Relaxed structures: P63/mmc CrSb(10-11) on P6222 CrSi2(10-10)

2 cells of CrSb(10-11) on 2 of CrSi2(10-10), with [1-210] along [1-210]; the film is strained by +4.8% and −4.0% in the plane and −0.4% along its normal. The learned potential PET-MAD placed the film on the substrate, for up to three pairs of terminations. DFT then relaxed up to 6 Å on each side of the interface, with the rest of the substrate held and the rest of the film rigid, and the same atoms of each slab alone.

The interface (52 Cr, 16 Sb and 72 Si atoms), relaxed in r2SCAN+rVV10:
140
Lattice="4.3608 0 0 0 12.6202 0 0 0 48" pbc="T T F"
Cr 1.11 0.028 7.088
Cr 1.11 6.338 7.088
Si 2.146 2.088 7.495
Si 2.146 8.398 7.495
Si 3.314 0.008 8.034
Si 0.892 4.188 7.994
Si 3.314 6.318 8.034
Si 0.892 10.498 7.994
Cr 4.338 2.137 8.85
Cr 4.338 8.447 8.85
Si 1.125 6.266 9.393
Si 1.125 12.576 9.393
Si 3.241 4.228 9.468
Si 3.241 10.538 9.468
Si 2.171 2.101 10.008
Si 2.171 8.411 10.008
Cr 1.088 4.21 10.741
Cr 3.277 6.309 10.723
Cr 1.088 10.52 10.741
Cr 3.277 12.619 10.723
Si 4.356 2.105 11.318
Si 4.356 8.415 11.318
Si 1.084 0.006 11.942
Si 1.084 6.316 11.942
Si 3.279 4.206 11.964
Si 3.279 10.516 11.964
Cr 2.18 2.103 12.592
Cr 2.18 8.414 12.592
Si 3.274 0 13.22
Si 1.087 4.207 13.22
Si 3.274 6.31 13.22
Si 1.087 10.517 13.22
Si 0 2.103 13.847
Si 0 8.414 13.847
Cr 1.09 0 14.48
Cr 3.271 4.207 14.48
Cr 1.09 6.31 14.48
Cr 3.271 10.517 14.48
Si 2.18 2.103 15.114
Si 2.18 8.414 15.114
Si 3.267 0 15.741
Si 1.093 4.207 15.741
Si 3.267 6.31 15.741
Si 1.093 10.517 15.741
Cr 0 2.103 16.369
Cr 0 8.414 16.369
Si 1.093 0 16.996
Si 3.267 4.207 16.996
Si 1.093 6.31 16.996
Si 3.267 10.517 16.996
Si 2.18 2.103 17.624
Si 2.18 8.414 17.624
Cr 3.271 0 18.257
Cr 1.09 4.207 18.257
Cr 3.271 6.31 18.257
Cr 1.09 10.517 18.257
Si 0 2.103 18.89
Si 0 8.414 18.89
Si 1.087 0 19.518
Si 3.274 4.207 19.518
Si 1.087 6.31 19.518
Si 3.274 10.517 19.518
Cr 2.18 2.103 20.145
Cr 2.18 8.414 20.145
Si 3.274 0 20.773
Si 1.087 4.207 20.773
Si 3.274 6.31 20.773
Si 1.087 10.517 20.773
Si 0 2.103 21.4
Si 0 8.414 21.4
Cr 1.09 0 22.033
Cr 3.271 4.207 22.033
Cr 1.09 6.31 22.033
Cr 3.271 10.517 22.033
Si 2.18 2.103 22.667
Si 2.18 8.414 22.667
Si 3.267 0 23.294
Si 1.093 4.207 23.294
Si 3.267 6.31 23.294
Si 1.093 10.517 23.294
Cr 4.359 2.113 23.92
Cr 0.001 8.403 23.917
Si 1.093 0.011 24.535
Si 3.264 10.506 24.532
Si 3.268 4.21 24.566
Si 1.097 6.305 24.567
Si 2.176 2.114 25.184
Si 2.185 8.4 25.187
Cr 3.266 0.007 25.78
Cr 1.097 4.218 25.828
Cr 3.273 6.295 25.824
Cr 1.083 10.509 25.775
Si 4.355 2.12 26.478
Si 0.008 8.394 26.472
Si 3.263 10.528 27.027
Si 1.082 12.606 27.036
Si 3.292 4.239 27.141
Si 1.075 6.27 27.136
Cr 2.177 2.115 27.67
Cr 2.179 8.396 27.669
Si 1.045 10.465 28.343
Si 3.29 0.038 28.359
Si 1.098 4.15 28.542
Si 3.275 6.348 28.454
Si 4.327 2.094 29.002
Si 4.359 8.423 28.99
Cr 3.192 10.508 29.462
Cr 1.133 12.598 29.479
Cr 3.278 4.229 29.59
Cr 1.088 6.311 29.727
Sb 3.24 2.324 31.507
Sb 1.103 8.649 31.513
Cr 1.067 4.125 31.606
Sb 3.24 5.897 31.715
Cr 3.265 10.379 31.849
Sb 1.085 11.998 32.024
Cr 1.052 1.867 33.194
Cr 3.294 8.153 33.228
Sb 1.089 4.236 34.481
Cr 3.272 5.922 34.627
Sb 3.257 10.515 34.62
Cr 1.075 12.25 34.711
Sb 3.245 1.347 34.935
Sb 1.101 7.644 34.927
Cr 3.261 3.747 36.22
Cr 1.08 10.057 36.22
Sb 3.261 6.114 37.471
Sb 1.08 12.424 37.471
Cr 3.261 1.539 37.721
Cr 1.08 7.849 37.721
Sb 1.08 3.275 37.971
Sb 3.261 9.585 37.971
Cr 1.08 5.642 39.222
Cr 3.261 11.952 39.222
Sb 3.261 1.699 40.473
Sb 1.08 8.009 40.473
Cr 1.08 3.434 40.723
Cr 3.261 9.744 40.723
Sb 3.261 5.169 40.973
Sb 1.08 11.479 40.973

The strained slab of P63/mmc CrSb(10-11) alone (16 Cr and 16 Sb atoms), relaxed in r2SCAN+rVV10:
32
Lattice="4.3608 0 0 0 12.6202 0 0 0 24" pbc="T T F"
Cr 3.243 0.131 6.75
Cr 1.062 6.441 6.75
Sb 3.243 2.522 7.899
Sb 1.062 8.832 7.899
Cr 1.062 4.207 8.186
Sb 3.243 5.894 8.247
Cr 3.243 10.517 8.186
Sb 1.062 12.204 8.247
Cr 1.062 1.969 9.603
Cr 3.243 8.279 9.603
Sb 1.062 4.31 10.999
Sb 3.243 10.62 10.999
Cr 3.243 6.04 11.069
Cr 1.062 12.35 11.069
Sb 3.243 1.454 11.321
Sb 1.062 7.764 11.321
Cr 3.243 3.85 12.625
Cr 1.062 10.16 12.625
Sb 3.243 6.217 13.876
Sb 1.062 12.527 13.876
Cr 3.243 1.642 14.126
Cr 1.062 7.952 14.126
Sb 1.062 3.377 14.376
Sb 3.243 9.687 14.376
Cr 1.062 5.744 15.627
Cr 3.243 12.054 15.627
Sb 3.243 1.801 16.878
Sb 1.062 8.111 16.878
Cr 1.062 3.537 17.128
Cr 3.243 9.847 17.128
Sb 3.243 5.272 17.378
Sb 1.062 11.582 17.378
